Relaxed structures from a DFT study of the As vacancy at the Ga core of the 30° Shockley partial in GaAs (F-43m)

They can include metastable forms and reference structures, such as a clean host or a free molecule. Learned potentials proposed many of the starting structures, and made any amorphous part.

The defect in the dipole's cell (As287Ga288, charge +1), relaxed in r2SCAN:
575
Lattice="21.4436 -19.6645 0.9696 20.3312 19.6645 -0.8532 0 0 16.0337" pbc="T T T"
As 12.496 9.408 -0.352
Ga 28.731 10.227 -0.273
As 17.204 6.14 -0.177
Ga 26.468 6.943 -0.181
As 19.494 9.403 -0.163
As 26.434 9.394 -0.196
Ga 14.824 10.236 -0.247
Ga 21.812 10.213 -0.152
As 14.842 12.712 -0.234
Ga 17.176 13.525 -0.161
As 21.928 2.858 -0.052
Ga 17.273 3.687 -0.105
Ga 24.233 3.675 -0.071
As 24.162 6.127 -0.134
Ga 19.525 6.948 -0.141
As 21.807 12.669 -0.126
Ga 24.119 13.482 -0.148
As 24.137 15.936 -0.079
As 17.216 15.987 -0.1
Ga 19.556 16.803 -0.047
As 19.746 -0.406 0.08
Ga 15.227 0.419 0.066
Ga 22.05 0.406 0.067
As 17.573 -3.674 0.221
Ga 19.879 -2.857 0.19
As 12.979 -0.45 0.151
Ga 12.995 -2.911 0.295
Ga 26.869 -2.851 0.261
As 29.291 -6.942 0.418
As 31.628 -3.601 0.43
Ga 10.735 -6.297 0.478
Ga 31.613 -6.08 0.517
As 10.763 -3.888 0.483
As 8.398 -7.004 0.603
Ga 6.102 -2.899 0.722
Ga 33.944 -2.752 0.865
As 6.135 -0.425 0.86
As 41.114 -0.394 1.046
Ga 3.895 0.446 0.96
Ga 38.783 0.435 1.054
As 34.109 -0.317 1.233
As 4.221 2.887 1.204
Ga 6.583 3.689 1.271
As 6.638 6.146 1.375
Ga 34.476 3.78 1.519
As 34.525 6.216 1.551
Ga 8.984 6.928 1.565
Ga 11.328 10.25 1.626
As 11.434 2.813 1.691
As 32.19 2.998 1.723
As 13.696 6.134 1.729
Ga 29.919 6.999 1.697
As 29.9 9.439 1.709
As 9.583 -0.615 1.771
Ga 13.752 3.677 1.808
As 27.634 6.136 1.813
Ga 16.022 6.957 1.806
As 16 9.42 1.772
Ga 18.326 10.231 1.83
Ga 25.279 10.206 1.817
As 18.33 12.693 1.849
As 25.267 12.658 1.839
As 18.448 2.864 1.924
As 25.399 2.859 1.938
Ga 20.762 3.677 1.94
Ga 27.696 3.679 1.882
As 20.691 6.13 1.874
Ga 23.005 6.94 1.871
As 22.968 9.394 1.85
Ga 20.655 13.503 1.88
As 20.695 15.961 1.949
Ga 23.016 16.784 1.946
As 30.028 -0.411 2.03
Ga 25.551 0.408 2.043
As 16.296 -0.407 2.126
As 23.247 -0.412 2.072
Ga 11.771 0.399 2.084
Ga 18.598 0.415 2.087
As 18.708 -16.779 2.195
Ga 21.029 -15.953 2.166
As 21.055 -3.675 2.204
Ga 16.42 -2.859 2.227
Ga 23.367 -2.863 2.21
As 21.103 -13.497 2.252
Ga 23.425 -12.68 2.265
Ga 16.498 -12.649 2.319
As 16.508 -10.202 2.342
As 23.45 -10.224 2.296
Ga 18.817 -9.392 2.297
Ga 25.775 -9.413 2.342
As 25.768 -6.957 2.319
As 18.797 -6.94 2.282
Ga 21.109 -6.128 2.267
As 14.126 -3.694 2.315
As 28.051 -3.682 2.308
Ga 14.163 -6.147 2.36
Ga 28.09 -6.136 2.395
Ga 9.559 -3.004 2.414
Ga 30.363 -2.82 2.356
Ga 32.156 0.647 2.408
As 30.45 -10.26 2.493
Ga 11.881 -9.427 2.48
As 11.868 -6.986 2.504
As 32.791 -6.938 2.546
Ga 7.24 -6.201 2.624
Ga 35.124 -6.134 2.739
As 7.254 -3.755 2.674
Ga 7.489 0.417 2.748
As 35.182 -3.674 2.804
Ga 37.534 -2.867 2.904
As 2.793 -0.414 2.953
Ga 0.497 0.432 2.989
As 37.764 -0.417 3.105
Ga 35.493 0.402 3.181
As 7.798 2.829 3.264
As 35.614 2.88 3.463
Ga 10.174 3.587 3.615
As 10.167 6.072 3.601
Ga 33.381 7.01 3.577
Ga 31.089 3.856 3.736
As 31.059 6.268 3.709
Ga 12.496 6.929 3.707
As 12.497 9.405 3.655
Ga 28.748 10.219 3.739
As 17.197 6.135 3.828
Ga 26.48 6.948 3.825
As 19.491 9.406 3.839
As 26.441 9.4 3.812
Ga 14.827 10.224 3.768
As 14.847 12.689 3.78
As 14.938 2.859 3.856
As 28.852 2.866 3.884
Ga 17.265 3.679 3.905
Ga 24.241 3.673 3.94
As 24.174 6.127 3.875
Ga 19.52 6.948 3.865
Ga 21.811 10.219 3.853
As 21.813 12.678 3.875
Ga 17.178 13.499 3.863
Ga 24.13 13.494 3.857
As 17.23 15.956 3.938
As 24.173 15.954 3.921
As 21.937 2.86 3.957
Ga 19.56 16.785 3.974
As 19.795 -0.407 4.085
As 26.641 -0.42 4.105
Ga 15.072 0.415 4.099
Ga 22.096 0.41 4.075
Ga 28.918 0.39 4.056
As 22.173 -16.777 4.162
Ga 17.573 -15.945 4.222
Ga 24.507 -15.949 4.18
As 17.59 -3.679 4.228
As 24.538 -3.687 4.239
Ga 19.893 -2.859 4.2
As 12.744 -0.429 4.206
As 17.642 -13.489 4.3
As 24.583 -13.495 4.271
Ga 19.953 -12.671 4.265
Ga 26.916 -12.684 4.337
As 19.97 -10.216 4.297
Ga 22.286 -9.403 4.297
As 15.336 -6.95 4.349
As 22.271 -6.949 4.281
Ga 17.64 -6.13 4.288
Ga 24.59 -6.14 4.308
Ga 12.947 -2.878 4.308
Ga 26.853 -2.864 4.278
As 26.952 -10.223 4.359
Ga 15.355 -9.397 4.359
As 29.299 -6.936 4.42
As 31.659 -3.585 4.416
As 13.055 -10.223 4.451
Ga 29.285 -9.409 4.469
Ga 10.676 -6.134 4.496
Ga 31.625 -6.069 4.51
As 10.642 -3.654 4.506
As 8.391 -6.994 4.615
Ga 6.165 -2.899 4.721
Ga 34.037 -2.839 4.822
As 6.396 -0.433 4.814
Ga 4.065 0.422 4.924
Ga 32.255 0.661 4.885
As 41.147 -0.416 5.106
As 34.388 -0.424 5.217
Ga 38.869 0.435 5.156
As 4.243 2.877 5.198
Ga 6.595 3.677 5.262
As 6.647 6.139 5.37
Ga 34.515 3.771 5.491
As 34.543 6.208 5.554
Ga 8.988 6.927 5.565
Ga 11.328 10.25 5.63
As 11.391 2.789 5.721
As 32.242 2.976 5.681
As 13.683 6.114 5.741
As 29.902 9.433 5.738
Ga 13.731 3.651 5.824
As 27.632 6.139 5.83
Ga 16.015 6.937 5.817
Ga 29.922 6.991 5.751
As 16.002 9.397 5.781
Ga 18.329 10.213 5.842
Ga 25.275 10.201 5.825
As 18.453 2.866 5.929
Ga 20.765 3.678 5.947
Ga 27.693 3.684 5.873
As 20.691 6.132 5.878
Ga 23.005 6.94 5.874
As 22.964 9.394 5.856
As 18.343 12.672 5.861
As 25.258 12.653 5.851
Ga 20.665 13.492 5.889
Ga 23.031 16.785 5.945
As 30.271 -0.341 6.016
As 25.399 2.858 5.958
As 20.712 15.95 5.958
As 16.321 -0.412 6.074
As 23.235 -0.413 6.116
Ga 18.616 0.416 6.061
Ga 25.534 0.407 6.113
As 18.715 -16.771 6.21
Ga 21.032 -15.944 6.18
As 21.053 -3.676 6.22
Ga 16.422 -2.864 6.221
Ga 23.365 -2.864 6.226
As 21.105 -13.49 6.261
Ga 16.511 -12.651 6.322
Ga 23.425 -12.67 6.274
As 23.454 -10.214 6.304
Ga 18.819 -9.392 6.308
As 18.796 -6.941 6.297
As 25.78 -6.944 6.326
Ga 21.108 -6.128 6.28
As 14.128 -3.7 6.293
As 28.083 -3.659 6.309
Ga 30.402 -2.777 6.332
Ga 11.631 0.388 6.278
As 16.511 -10.204 6.355
Ga 25.78 -9.403 6.351
As 11.871 -6.993 6.446
Ga 14.168 -6.152 6.354
Ga 28.106 -6.12 6.394
As 30.452 -10.261 6.498
Ga 11.882 -9.434 6.455
As 32.79 -6.936 6.55
Ga 7.231 -6.211 6.64
Ga 9.524 -3.002 6.629
Ga 35.129 -6.156 6.75
As 7.224 -3.769 6.716
As 35.19 -3.697 6.831
Ga 37.534 -2.871 6.923
As 2.863 -0.412 6.91
Ga 7.341 0.436 6.947
Ga 0.577 0.433 6.973
As 37.726 -0.411 7.164
Ga 35.451 0.476 7.232
As 9.514 -0.608 7.256
As 7.757 2.854 7.291
As 35.609 2.924 7.489
Ga 10.15 3.602 7.637
As 10.156 6.081 7.612
Ga 33.381 7.003 7.579
As 31.097 6.15 7.722
Ga 12.492 6.927 7.714
As 12.496 9.402 7.659
Ga 28.731 10.223 7.747
Ga 31.125 3.683 7.751
As 17.202 6.14 7.839
Ga 26.469 6.94 7.838
As 26.433 9.391 7.821
Ga 14.833 10.201 7.776
As 14.864 12.664 7.779
As 14.958 2.857 7.862
As 28.842 2.885 7.895
Ga 17.271 3.688 7.911
As 24.163 6.127 7.885
Ga 19.524 6.948 7.875
As 19.492 9.402 7.853
Ga 21.81 10.213 7.864
As 21.806 12.669 7.891
Ga 17.194 13.485 7.87
Ga 24.117 13.482 7.868
As 17.252 15.944 7.938
As 24.135 15.937 7.938
Ga 29.107 0.452 8.034
As 21.931 2.858 7.968
Ga 24.237 3.674 7.952
Ga 19.588 16.78 7.985
As 19.753 -0.405 8.104
As 26.787 -0.401 8.105
Ga 15.224 0.419 8.081
Ga 22.061 0.407 8.099
As 22.192 -16.775 8.165
Ga 17.589 -15.941 8.24
Ga 24.523 -15.95 8.181
As 17.574 -3.675 8.239
As 24.557 -3.675 8.245
Ga 19.88 -2.857 8.21
As 12.975 -0.45 8.166
As 17.648 -13.487 8.312
As 24.59 -13.495 8.271
Ga 19.959 -12.669 8.276
Ga 26.925 -12.693 8.339
As 19.977 -10.214 8.307
Ga 22.293 -9.398 8.306
As 22.281 -6.943 8.289
Ga 17.628 -6.128 8.299
Ga 24.601 -6.13 8.314
Ga 12.992 -2.911 8.311
Ga 26.877 -2.852 8.277
As 26.954 -10.228 8.365
Ga 15.345 -9.4 8.367
As 15.321 -6.949 8.36
As 29.297 -6.938 8.426
As 31.643 -3.588 8.419
As 13.036 -10.212 8.458
Ga 29.286 -9.415 8.475
Ga 10.732 -6.295 8.493
Ga 31.621 -6.075 8.513
As 10.76 -3.887 8.498
As 8.397 -7.006 8.621
Ga 6.1 -2.898 8.738
Ga 34.005 -2.835 8.808
As 6.133 -0.424 8.88
Ga 3.893 0.448 8.984
As 41.232 -0.421 9.107
Ga 38.955 0.426 9.136
As 34.161 -0.375 9.175
As 4.218 2.889 9.221
Ga 6.582 3.687 9.287
As 6.637 6.144 9.392
Ga 34.493 3.77 9.542
As 34.541 6.207 9.564
Ga 8.983 6.923 9.581
Ga 11.328 10.235 9.638
As 11.432 2.812 9.706
As 13.694 6.132 9.745
Ga 29.926 6.987 9.719
As 29.902 9.43 9.728
As 9.581 -0.614 9.783
As 32.241 2.917 9.788
Ga 13.75 3.675 9.823
As 27.637 6.137 9.836
Ga 16.023 6.948 9.829
As 16.003 9.407 9.801
Ga 25.277 10.207 9.832
As 18.445 2.865 9.941
Ga 27.7 3.681 9.914
As 20.688 6.131 9.89
Ga 23.001 6.942 9.886
As 22.966 9.395 9.866
Ga 18.33 10.217 9.855
As 18.34 12.676 9.883
As 25.266 12.658 9.855
Ga 20.663 13.492 9.907
As 25.406 2.858 9.962
Ga 20.759 3.678 9.956
As 20.708 15.949 9.986
Ga 23.027 16.78 9.972
As 16.291 -0.407 10.141
As 23.275 -0.407 10.103
As 30.214 -0.365 10.132
Ga 11.768 0.399 10.099
Ga 18.592 0.416 10.102
Ga 25.592 0.409 10.092
As 18.739 -16.78 10.218
Ga 21.054 -15.947 10.19
As 21.061 -3.672 10.222
Ga 16.418 -2.859 10.243
Ga 23.376 -2.859 10.23
As 21.112 -13.493 10.269
Ga 16.513 -12.654 10.332
Ga 23.433 -12.676 10.282
As 23.456 -10.219 10.313
Ga 18.821 -9.392 10.313
As 18.801 -6.94 10.299
As 25.775 -6.949 10.334
Ga 21.113 -6.125 10.285
As 14.124 -3.694 10.33
As 28.067 -3.671 10.321
Ga 30.378 -2.804 10.34
As 16.512 -10.206 10.358
Ga 25.78 -9.408 10.357
Ga 14.162 -6.147 10.375
Ga 28.099 -6.13 10.399
Ga 9.558 -3.002 10.429
As 30.448 -10.265 10.508
Ga 11.88 -9.426 10.49
As 11.866 -6.985 10.518
As 32.786 -6.949 10.553
Ga 7.238 -6.197 10.638
Ga 35.137 -6.207 10.742
As 7.252 -3.752 10.689
Ga 32.403 0.597 10.69
As 35.21 -3.721 10.779
Ga 7.489 0.418 10.766
Ga 35.689 0.548 10.82
Ga 37.569 -2.91 10.931
As 2.817 -0.419 10.995
Ga 0.532 0.431 11.058
As 37.819 -0.454 11.16
As 7.798 2.83 11.281
As 35.624 2.896 11.517
Ga 10.174 3.585 11.633
As 10.166 6.071 11.619
Ga 33.38 7.016 11.579
As 31.071 6.245 11.728
Ga 12.497 6.925 11.724
As 12.495 9.402 11.672
Ga 28.744 10.226 11.748
Ga 31.108 3.826 11.752
Ga 26.475 6.953 11.84
As 26.439 9.404 11.827
Ga 14.826 10.217 11.794
As 14.845 12.689 11.81
As 14.936 2.859 11.872
As 28.865 2.87 11.913
Ga 17.263 3.677 11.924
As 17.197 6.132 11.851
As 24.17 6.131 11.889
Ga 19.52 6.945 11.886
As 19.494 9.401 11.863
Ga 21.813 10.215 11.874
As 21.819 12.673 11.9
Ga 17.181 13.493 11.889
Ga 24.135 13.492 11.876
As 24.181 15.951 11.945
As 21.933 2.861 11.971
Ga 24.236 3.677 11.954
As 17.231 15.954 11.98
Ga 19.564 16.786 12.001
As 19.788 -0.407 12.097
As 26.74 -0.4 12.144
Ga 15.067 0.415 12.114
Ga 22.087 0.411 12.084
Ga 29.055 0.404 12.14
As 22.183 -16.775 12.192
Ga 24.515 -15.949 12.204
As 17.589 -3.678 12.244
Ga 19.892 -2.858 12.215
As 12.74 -0.429 12.222
Ga 17.61 -15.951 12.251
As 17.648 -13.492 12.319
As 24.584 -13.495 12.291
Ga 19.961 -12.671 12.284
As 19.974 -10.214 12.314
Ga 22.291 -9.398 12.314
As 22.279 -6.943 12.298
Ga 17.64 -6.129 12.304
Ga 24.6 -6.131 12.325
As 24.556 -3.676 12.256
Ga 12.946 -2.877 12.323
Ga 26.876 -2.849 12.299
Ga 26.916 -12.688 12.356
As 26.946 -10.227 12.377
Ga 15.357 -9.396 12.372
As 29.273 -6.955 12.437
As 15.336 -6.95 12.363
As 31.557 -3.645 12.444
As 13.054 -10.219 12.46
Ga 29.279 -9.428 12.487
Ga 10.675 -6.132 12.51
Ga 31.602 -6.146 12.532
As 10.641 -3.653 12.521
As 8.39 -6.989 12.627
Ga 6.171 -2.899 12.742
Ga 33.934 -3.285 12.772
As 6.41 -0.434 12.838
Ga 4.082 0.42 12.956
As 41.108 -0.413 13.143
As 4.249 2.876 13.222
Ga 38.817 0.444 13.258
Ga 32.842 0.562 13.279
Ga 6.599 3.677 13.282
As 6.648 6.139 13.389
Ga 34.486 3.838 13.594
As 34.547 6.256 13.561
Ga 8.989 6.924 13.584
As 11.392 2.789 13.739
As 32.249 2.953 13.703
Ga 29.914 7.008 13.749
As 29.898 9.445 13.744
Ga 11.329 10.239 13.652
Ga 13.731 3.652 13.842
As 13.683 6.116 13.759
As 27.628 6.146 13.841
Ga 16.014 6.94 13.838
As 16.001 9.403 13.807
Ga 25.277 10.202 13.842
As 18.451 2.865 13.946
Ga 27.686 3.693 13.89
As 20.691 6.13 13.897
Ga 23.004 6.94 13.891
As 22.967 9.393 13.875
Ga 18.329 10.215 13.862
As 18.342 12.675 13.886
As 25.261 12.652 13.87
Ga 20.665 13.495 13.908
As 25.393 2.86 13.966
Ga 20.762 3.677 13.962
As 20.712 15.952 13.982
Ga 23.031 16.786 13.965
As 16.316 -0.412 14.088
As 23.225 -0.413 14.114
As 30.472 -0.31 14.084
Ga 18.61 0.415 14.073
Ga 25.52 0.407 14.1
As 18.72 -16.766 14.249
Ga 21.04 -15.94 14.209
As 21.055 -3.675 14.234
Ga 16.421 -2.864 14.236
Ga 23.367 -2.863 14.238
As 21.105 -13.487 14.283
Ga 23.427 -12.667 14.294
Ga 16.523 -12.636 14.34
As 23.456 -10.211 14.322
Ga 18.823 -9.386 14.324
As 18.799 -6.936 14.312
As 25.784 -6.938 14.345
Ga 21.111 -6.126 14.296
As 14.127 -3.699 14.309
As 28.095 -3.647 14.332
Ga 11.634 0.388 14.297
As 16.515 -10.192 14.369
Ga 25.782 -9.399 14.371
Ga 14.168 -6.15 14.369
Ga 28.111 -6.113 14.423
Ga 30.409 -2.746 14.416
As 30.45 -10.263 14.517
Ga 11.881 -9.43 14.467
As 11.87 -6.99 14.46
As 32.778 -6.945 14.579
Ga 9.527 -3.002 14.647
Ga 7.234 -6.21 14.657
As 7.229 -3.77 14.735
Ga 35.104 -6.124 14.76
As 35.136 -3.605 14.863
Ga 37.504 -2.784 14.916
As 2.851 -0.412 14.928
Ga 0.559 0.427 15
Ga 7.351 0.437 14.967
Ga 34.899 0.539 15.045
As 37.394 -0.325 15.105
As 9.52 -0.609 15.278
As 7.762 2.856 15.31
As 35.58 2.91 15.527
As 10.159 6.084 15.631
Ga 33.375 7.02 15.6
Ga 10.153 3.604 15.656
Ga 31.102 3.733 15.737
As 31.082 6.186 15.716
Ga 12.494 6.932 15.734
As 14.959 2.857 15.88
As 28.834 2.879 15.893
Ga 29.058 0.431 15.976
As 26.742 -0.403 16.082
As 22.193 -16.779 16.189
Ga 24.523 -15.95 16.201
Ga 17.557 -15.937 16.262
As 17.635 -13.482 16.332
As 24.588 -13.496 16.29
Ga 19.95 -12.669 16.296
As 19.973 -10.214 16.324
Ga 22.29 -9.4 16.324
As 22.279 -6.945 16.306
Ga 17.628 -6.127 16.315
Ga 24.598 -6.132 16.333
As 24.552 -3.678 16.261
Ga 26.923 -12.694 16.357
As 26.952 -10.23 16.384
Ga 15.345 -9.395 16.385
As 15.32 -6.945 16.376
As 13.034 -10.199 16.473
Ga 29.283 -9.416 16.495
